Relaxed structures from a DFT study of the Si vacancy at the 30° Shockley partial in Si (Fd-3m)

They can include metastable forms and reference structures, such as a clean host or a free molecule. Learned potentials proposed many of the starting structures, and made any amorphous part.

The defect in the perfect supercell (Si575, charge -2), relaxed in r2SCAN:
575
Lattice="20.0042 -18.8602 0 20.0042 18.8602 0 0 0 15.3993" pbc="T T T"
Si 15.565 -13.361 -0.001
Si 17.789 -12.573 -0.001
Si 11.114 -10.214 0.001
Si 17.799 -10.215 -0.001
Si 13.34 -9.43 0.001
Si 13.34 -7.073 0.001
Si 8.881 -6.287 0.001
Si 15.567 -6.289 0
Si 8.881 -3.93 0.001
Si 15.562 -3.932 0.001
Si 22.245 -3.929 -0.001
Si 28.906 -3.937 0.021
Si 4.423 -3.145 -0.001
Si 11.107 -3.146 0.001
Si 17.787 -3.147 0
Si 4.432 -0.786 -0.001
Si 11.108 -0.788 0.001
Si 17.783 -0.789 0.001
Si 24.456 -0.787 0
Si 31.111 -0.784 0.003
Si 6.656 0.001 0
Si 13.333 -0.004 0.002
Si 20.006 -0.002 0.001
Si 6.666 2.36 -0.001
Si 13.332 2.353 0.002
Si 20.001 2.357 0.001
Si 26.671 2.359 0
Si 8.886 3.147 -0.001
Si 15.554 3.141 0.001
Si 22.224 3.144 0.001
Si 28.894 3.148 0
Si 15.548 5.499 -0.001
Si 22.22 5.503 0
Si 28.893 5.505 0.001
Si 11.114 6.283 0.005
Si 17.769 6.288 0.001
Si 24.443 6.29 0
Si 31.118 6.289 0.001
Si 24.439 8.648 0
Si 13.319 9.438 0.022
Si 19.98 9.43 -0.001
Si 26.664 9.432 0.001
Si 26.658 11.79 0
Si 18.891 -15.717 1.923
Si 18.905 -13.358 1.923
Si 25.572 -13.353 1.923
Si 14.451 -12.574 1.924
Si 21.13 -12.568 1.921
Si 14.456 -10.216 1.924
Si 21.148 -10.209 1.919
Si 27.809 -10.202 1.918
Si 10 -9.429 1.926
Si 16.682 -9.431 1.924
Si 23.378 -9.421 1.912
Si 9.997 -7.071 1.927
Si 16.687 -7.074 1.923
Si 23.414 -7.063 1.903
Si 30.002 -7.048 1.922
Si 12.225 -6.288 1.927
Si 18.914 -6.29 1.921
Si 25.662 -6.287 1.873
Si 32.227 -6.313 1.923
Si 5.539 -3.928 1.924
Si 12.222 -3.931 1.927
Si 18.903 -3.932 1.924
Si 25.576 -3.93 1.925
Si 32.202 -3.947 1.908
Si 34.42 -3.158 1.918
Si 7.766 -3.144 1.925
Si 14.447 -3.148 1.926
Si 21.127 -3.146 1.923
Si 27.787 -3.137 1.924
Si 1.091 -0.792 1.921
Si 7.77 -0.786 1.925
Si 14.446 -0.791 1.927
Si 21.119 -0.788 1.925
Si 27.782 -0.782 1.928
Si 34.436 -0.798 1.921
Si 3.316 -0.002 1.923
Si 9.994 0 1.926
Si 16.67 -0.004 1.926
Si 23.342 0 1.924
Si 30.003 0.006 1.925
Si 36.658 -0.007 1.923
Si 3.33 2.358 1.924
Si 9.998 2.358 1.925
Si 16.666 2.353 1.926
Si 23.337 2.358 1.926
Si 30.002 2.361 1.928
Si 36.671 2.353 1.923
Si 5.554 3.148 1.924
Si 12.223 3.138 1.929
Si 18.889 3.142 1.926
Si 25.559 3.147 1.925
Si 32.227 3.142 1.923
Si 12.223 5.494 1.927
Si 18.884 5.501 1.924
Si 25.556 5.505 1.926
Si 32.231 5.5 1.924
Si 7.789 6.298 1.922
Si 14.443 6.282 1.929
Si 21.106 6.288 1.925
Si 27.78 6.291 1.926
Si 14.439 8.637 1.925
Si 21.099 8.647 1.923
Si 27.779 8.648 1.926
Si 10.023 9.447 1.909
Si 16.65 9.431 1.926
Si 23.323 9.433 1.924
Si 16.564 11.787 1.873
Si 23.312 11.79 1.921
Si 18.812 12.563 1.903
Si 25.539 12.575 1.923
Si 18.848 14.921 1.912
Si 21.078 15.709 1.919
Si 20.001 -16.504 3.849
Si 22.224 -15.716 3.85
Si 15.565 -13.36 3.849
Si 22.235 -13.357 3.849
Si 17.79 -12.573 3.848
Si 24.458 -12.569 3.849
Si 17.8 -10.215 3.847
Si 24.469 -10.21 3.848
Si 20.027 -9.429 3.845
Si 26.691 -9.425 3.845
Si 20.039 -7.071 3.841
Si 26.685 -7.066 3.849
Si 22.27 -6.288 3.832
Si 22.238 -3.931 3.849
Si 35.538 -3.935 3.844
Si 4.422 -3.145 3.848
Si 17.788 -3.149 3.85
Si 24.458 -3.147 3.847
Si 31.114 -3.15 3.842
Si 4.431 -0.787 3.849
Si 24.453 -0.787 3.849
Si 31.11 -0.79 3.848
Si 37.772 -0.791 3.848
Si 6.656 0 3.85
Si 33.333 -0.004 3.848
Si 39.994 -0.003 3.849
Si 6.664 2.359 3.85
Si 33.338 2.354 3.849
Si 35.561 3.142 3.849
Si 8.893 5.504 3.849
Si 11.116 6.29 3.85
Si 17.773 6.288 3.85
Si 24.442 6.292 3.85
Si 31.119 6.288 3.85
Si 11.111 8.65 3.843
Si 17.768 8.647 3.848
Si 24.438 8.65 3.85
Si 19.988 9.431 3.849
Si 26.662 9.434 3.85
Si 19.956 11.789 3.832
Si 15.54 12.566 3.849
Si 22.187 12.572 3.841
Si 22.199 14.93 3.845
Si 17.756 15.711 3.847
Si 11.116 -10.214 3.851
Si 13.342 -9.431 3.851
Si 13.344 -7.073 3.851
Si 8.878 -6.287 3.851
Si 15.572 -6.291 3.851
Si 28.901 -6.288 3.851
Si 8.879 -3.929 3.851
Si 15.563 -3.934 3.85
Si 28.89 -3.929 3.85
Si 11.106 -3.146 3.851
Si 11.107 -0.788 3.851
Si 17.784 -0.791 3.85
Si 13.333 -0.006 3.853
Si 20.007 -0.003 3.85
Si 26.672 0.007 3.85
Si 13.333 2.35 3.853
Si 20.002 2.356 3.851
Si 26.669 2.364 3.852
Si 8.887 3.146 3.85
Si 15.557 3.137 3.853
Si 22.224 3.145 3.85
Si 28.893 3.15 3.852
Si 15.553 5.494 3.851
Si 22.219 5.504 3.85
Si 28.893 5.506 3.852
Si 13.335 9.429 3.851
Si 13.324 11.788 3.852
Si 26.653 11.791 3.851
Si 18.89 -15.718 5.775
Si 18.9 -13.359 5.775
Si 25.566 -13.356 5.776
Si 14.454 -12.573 5.775
Si 21.123 -12.572 5.775
Si 14.459 -10.215 5.775
Si 21.133 -10.214 5.775
Si 27.793 -10.211 5.776
Si 10 -9.429 5.775
Si 16.687 -9.431 5.775
Si 23.356 -9.428 5.776
Si 9.997 -7.071 5.776
Si 16.695 -7.074 5.775
Si 23.354 -7.069 5.776
Si 30.004 -7.068 5.776
Si 12.225 -6.289 5.775
Si 18.926 -6.291 5.776
Si 25.571 -6.286 5.776
Si 32.225 -6.291 5.775
Si 5.535 -3.928 5.776
Si 12.222 -3.931 5.776
Si 18.902 -3.933 5.776
Si 25.565 -3.928 5.775
Si 32.214 -3.932 5.775
Si 7.763 -3.144 5.776
Si 14.448 -3.15 5.776
Si 21.124 -3.149 5.776
Si 27.787 -3.141 5.775
Si 34.437 -3.149 5.775
Si 1.098 -0.788 5.775
Si 7.768 -0.786 5.776
Si 14.447 -0.793 5.776
Si 21.119 -0.789 5.776
Si 27.781 -0.783 5.775
Si 34.441 -0.791 5.775
Si 3.321 0 5.776
Si 9.993 -0.001 5.776
Si 16.671 -0.007 5.776
Si 23.341 -0.002 5.775
Si 30.005 0 5.774
Si 36.663 -0.004 5.775
Si 16.669 2.35 5.776
Si 3.331 2.358 5.776
Si 9.997 2.357 5.776
Si 23.336 2.358 5.775
Si 30.004 2.359 5.775
Si 36.672 2.355 5.775
Si 5.554 3.145 5.776
Si 12.221 3.142 5.776
Si 18.89 3.143 5.776
Si 32.228 3.143 5.775
Si 25.557 3.151 5.775
Si 12.221 5.501 5.776
Si 18.885 5.503 5.776
Si 25.555 5.508 5.775
Si 32.232 5.502 5.775
Si 7.785 6.291 5.776
Si 14.445 6.283 5.776
Si 21.107 6.29 5.776
Si 27.779 6.294 5.775
Si 14.439 8.641 5.776
Si 21.102 8.649 5.776
Si 27.777 8.65 5.775
Si 10.011 9.432 5.776
Si 16.66 9.428 5.776
Si 23.324 9.434 5.776
Si 16.655 11.786 5.776
Si 23.3 11.792 5.776
Si 18.872 12.57 5.775
Si 25.531 12.574 5.776
Si 18.869 14.928 5.775
Si 21.093 15.714 5.775
Si 20.001 -16.504 7.701
Si 22.224 -15.716 7.702
Si 15.565 -13.36 7.701
Si 22.235 -13.357 7.702
Si 17.791 -12.573 7.702
Si 24.458 -12.569 7.703
Si 11.116 -10.214 7.7
Si 17.8 -10.215 7.703
Si 24.469 -10.21 7.703
Si 13.342 -9.431 7.7
Si 20.027 -9.429 7.706
Si 26.691 -9.425 7.707
Si 13.344 -7.073 7.7
Si 20.039 -7.071 7.71
Si 26.685 -7.066 7.703
Si 8.878 -6.287 7.7
Si 15.572 -6.291 7.7
Si 22.271 -6.288 7.72
Si 28.901 -6.288 7.7
Si 8.879 -3.929 7.7
Si 15.563 -3.934 7.701
Si 22.238 -3.931 7.702
Si 28.89 -3.929 7.7
Si 35.539 -3.934 7.706
Si 4.422 -3.145 7.703
Si 11.106 -3.146 7.7
Si 17.788 -3.149 7.702
Si 24.458 -3.147 7.704
Si 31.114 -3.149 7.708
Si 4.431 -0.787 7.703
Si 11.107 -0.788 7.701
Si 17.784 -0.791 7.702
Si 24.453 -0.787 7.702
Si 31.11 -0.79 7.701
Si 37.772 -0.79 7.702
Si 6.656 0 7.702
Si 13.333 -0.006 7.699
Si 20.006 -0.003 7.701
Si 26.672 0.007 7.7
Si 33.332 -0.004 7.702
Si 39.994 -0.003 7.702
Si 6.664 2.359 7.702
Si 13.333 2.351 7.699
Si 20.002 2.356 7.701
Si 26.669 2.364 7.698
Si 33.338 2.355 7.701
Si 8.887 3.146 7.702
Si 15.556 3.137 7.699
Si 22.224 3.145 7.701
Si 35.562 3.142 7.701
Si 28.892 3.15 7.698
Si 8.893 5.504 7.703
Si 15.553 5.494 7.701
Si 22.219 5.504 7.701
Si 28.893 5.507 7.698
Si 11.116 6.291 7.703
Si 17.773 6.288 7.702
Si 24.442 6.292 7.701
Si 31.119 6.288 7.7
Si 17.768 8.647 7.705
Si 24.438 8.65 7.702
Si 11.111 8.65 7.709
Si 13.335 9.43 7.701
Si 19.988 9.432 7.703
Si 26.662 9.434 7.701
Si 13.325 11.789 7.699
Si 19.956 11.789 7.72
Si 26.653 11.792 7.7
Si 15.54 12.566 7.702
Si 22.187 12.572 7.71
Si 22.198 14.93 7.706
Si 17.756 15.711 7.703
Si 18.891 -15.717 9.627
Si 18.905 -13.358 9.628
Si 25.572 -13.353 9.628
Si 14.452 -12.574 9.626
Si 21.131 -12.568 9.63
Si 14.456 -10.216 9.626
Si 21.148 -10.209 9.632
Si 27.81 -10.203 9.633
Si 10 -9.428 9.624
Si 16.682 -9.431 9.627
Si 23.378 -9.421 9.639
Si 9.997 -7.071 9.624
Si 16.686 -7.074 9.627
Si 23.415 -7.063 9.649
Si 30.003 -7.047 9.629
Si 12.225 -6.288 9.624
Si 18.914 -6.29 9.63
Si 32.227 -6.311 9.627
Si 5.539 -3.928 9.627
Si 12.222 -3.931 9.625
Si 18.903 -3.932 9.627
Si 25.576 -3.931 9.626
Si 32.201 -3.946 9.641
Si 34.42 -3.157 9.632
Si 7.766 -3.144 9.626
Si 14.447 -3.148 9.625
Si 21.127 -3.146 9.629
Si 27.786 -3.137 9.626
Si 1.09 -0.792 9.63
Si 7.77 -0.786 9.627
Si 14.446 -0.79 9.625
Si 21.119 -0.787 9.626
Si 27.782 -0.782 9.622
Si 34.436 -0.797 9.628
Si 3.316 -0.002 9.628
Si 9.994 0 9.626
Si 16.67 -0.004 9.626
Si 23.342 0 9.627
Si 30.002 0.007 9.624
Si 36.658 -0.007 9.627
Si 3.33 2.358 9.627
Si 9.998 2.358 9.628
Si 16.666 2.354 9.627
Si 23.337 2.358 9.626
Si 30.002 2.362 9.622
Si 36.672 2.353 9.627
Si 5.554 3.148 9.628
Si 12.223 3.139 9.623
Si 18.889 3.143 9.626
Si 25.559 3.147 9.626
Si 32.227 3.143 9.626
Si 12.223 5.494 9.626
Si 18.884 5.501 9.628
Si 25.556 5.505 9.625
Si 32.231 5.501 9.626
Si 7.789 6.298 9.63
Si 14.443 6.283 9.623
Si 21.106 6.289 9.626
Si 27.78 6.291 9.624
Si 14.438 8.639 9.627
Si 21.099 8.647 9.629
Si 27.778 8.649 9.625
Si 10.024 9.447 9.643
Si 16.65 9.431 9.627
Si 23.323 9.433 9.627
Si 23.312 11.79 9.63
Si 18.812 12.564 9.649
Si 25.539 12.575 9.628
Si 18.847 14.921 9.639
Si 21.077 15.709 9.632
Si 25.663 -6.287 9.679
Si 16.564 11.788 9.678
Si 11.114 -10.214 11.55
Si 28.906 -3.936 11.53
Si 31.111 -0.782 11.545
Si 28.894 3.148 11.549
Si 28.893 5.505 11.549
Si 11.114 6.283 11.547
Si 31.118 6.289 11.55
Si 13.319 9.439 11.531
Si 20 -16.508 11.552
Si 22.226 -15.712 11.553
Si 15.565 -13.361 11.551
Si 22.249 -13.35 11.554
Si 17.789 -12.573 11.552
Si 24.477 -12.552 11.556
Si 17.799 -10.215 11.552
Si 24.514 -10.189 11.562
Si 13.34 -9.43 11.55
Si 20.025 -9.428 11.553
Si 26.751 -9.389 11.577
Si 13.34 -7.073 11.55
Si 20.038 -7.071 11.554
Si 26.883 -7.032 11.603
Si 8.881 -6.287 11.55
Si 15.567 -6.289 11.551
Si 22.27 -6.287 11.559
Si 35.478 -3.971 11.576
Si 8.881 -3.93 11.55
Si 15.562 -3.932 11.55
Si 22.245 -3.929 11.553
Si 4.423 -3.145 11.552
Si 11.107 -3.146 11.55
Si 17.787 -3.147 11.551
Si 24.468 -3.145 11.555
Si 31.105 -3.131 11.571
Si 4.432 -0.786 11.552
Si 11.108 -0.788 11.55
Si 17.783 -0.789 11.551
Si 24.456 -0.787 11.551
Si 37.753 -0.808 11.556
Si 6.656 0.001 11.552
Si 13.333 -0.004 11.55
Si 20.006 -0.001 11.551
Si 26.678 0.001 11.552
Si 33.328 -0.004 11.553
Si 39.981 -0.01 11.554
Si 6.666 2.36 11.552
Si 13.332 2.353 11.55
Si 20.001 2.357 11.551
Si 26.671 2.359 11.55
Si 33.339 2.353 11.552
Si 8.886 3.147 11.553
Si 15.554 3.142 11.551
Si 22.224 3.144 11.551
Si 35.559 3.141 11.551
Si 8.898 5.505 11.555
Si 15.548 5.5 11.553
Si 22.22 5.503 11.551
Si 17.769 6.288 11.552
Si 24.443 6.29 11.55
Si 11.12 8.632 11.573
Si 17.757 8.647 11.556
Si 24.439 8.648 11.551
Si 19.98 9.43 11.553
Si 26.664 9.433 11.55
Si 19.956 11.788 11.559
Si 26.658 11.79 11.551
Si 15.344 12.532 11.601
Si 22.187 12.571 11.554
Si 22.2 14.929 11.553
Si 17.711 15.689 11.562
Si 29.192 -6.271 11.7
Si 13.035 11.774 11.697
Si 18.877 -15.732 13.475
Si 18.898 -13.368 13.475
Si 25.614 -13.314 13.475
Si 14.451 -12.572 13.475
Si 21.125 -12.573 13.475
Si 14.455 -10.215 13.475
Si 21.144 -10.213 13.475
Si 27.961 -10.097 13.475
Si 10 -9.429 13.475
Si 16.681 -9.43 13.475
Si 23.373 -9.422 13.475
Si 30.211 -9.181 13.475
Si 9.997 -7.072 13.475
Si 16.686 -7.073 13.475
Si 23.411 -7.064 13.475
Si 31.115 -6.677 13.473
Si 12.224 -6.288 13.475
Si 18.914 -6.288 13.475
Si 25.655 -6.287 13.475
Si 32.019 -4.179 13.473
Si 5.54 -3.929 13.475
Si 12.222 -3.931 13.475
Si 18.903 -3.931 13.475
Si 25.593 -3.929 13.475
Si 34.269 -3.264 13.475
Si 27.816 -3.151 13.475
Si 7.766 -3.145 13.475
Si 14.447 -3.147 13.475
Si 21.127 -3.145 13.475
Si 34.385 -0.872 13.474
Si 1.096 -0.786 13.475
Si 7.77 -0.787 13.475
Si 14.445 -0.79 13.475
Si 21.12 -0.787 13.475
Si 27.789 -0.793 13.475
Si 3.323 0.009 13.475
Si 9.995 -0.002 13.476
Si 16.669 -0.003 13.475
Si 23.343 0 13.475
Si 30.007 0.004 13.474
Si 36.615 -0.046 13.475
Si 36.654 2.326 13.475
Si 3.344 2.373 13.475
Si 9.998 2.356 13.476
Si 16.666 2.354 13.476
Si 23.337 2.358 13.475
Si 30.003 2.36 13.474
Si 12.222 3.141 13.476
Si 18.888 3.143 13.475
Si 25.56 3.146 13.475
Si 32.227 3.145 13.474
Si 5.571 3.174 13.476
Si 12.219 5.496 13.476
Si 18.883 5.502 13.476
Si 25.557 5.504 13.475
Si 32.231 5.502 13.475
Si 14.437 6.294 13.476
Si 21.106 6.288 13.475
Si 27.78 6.291 13.475
Si 7.84 6.372 13.476
Si 21.099 8.646 13.476
Si 27.779 8.648 13.475
Si 14.409 8.653 13.476
Si 16.632 9.43 13.476
Si 23.323 9.432 13.475
Si 16.57 11.788 13.476
Si 23.312 11.789 13.475
Si 18.814 12.565 13.476
Si 25.54 12.573 13.475
Si 18.852 14.922 13.475
Si 21.081 15.713 13.475
Si 29.191 -6.271 15.25
Si 26.882 -7.031 15.349
Si 13.034 11.772 15.252
Si 19.999 -16.508 15.397
Si 22.226 -15.712 15.398
Si 22.249 -13.35 15.396
Si 24.477 -12.552 15.394
Si 24.514 -10.189 15.389
Si 20.025 -9.428 15.397
Si 26.751 -9.389 15.374
Si 20.038 -7.071 15.396
Si 22.27 -6.287 15.392
Si 35.479 -3.972 15.374
Si 24.468 -3.145 15.395
Si 31.106 -3.133 15.377
Si 37.753 -0.808 15.394
Si 26.678 0.001 15.397
Si 33.328 -0.005 15.395
Si 39.981 -0.01 15.397
Si 33.339 2.353 15.397
Si 35.559 3.141 15.398
Si 8.898 5.505 15.396
Si 11.12 8.632 15.378
Si 17.757 8.646 15.396
Si 19.956 11.788 15.392
Si 15.343 12.531 15.35
Si 22.187 12.571 15.397
Si 22.2 14.929 15.397
Si 17.711 15.689 15.389
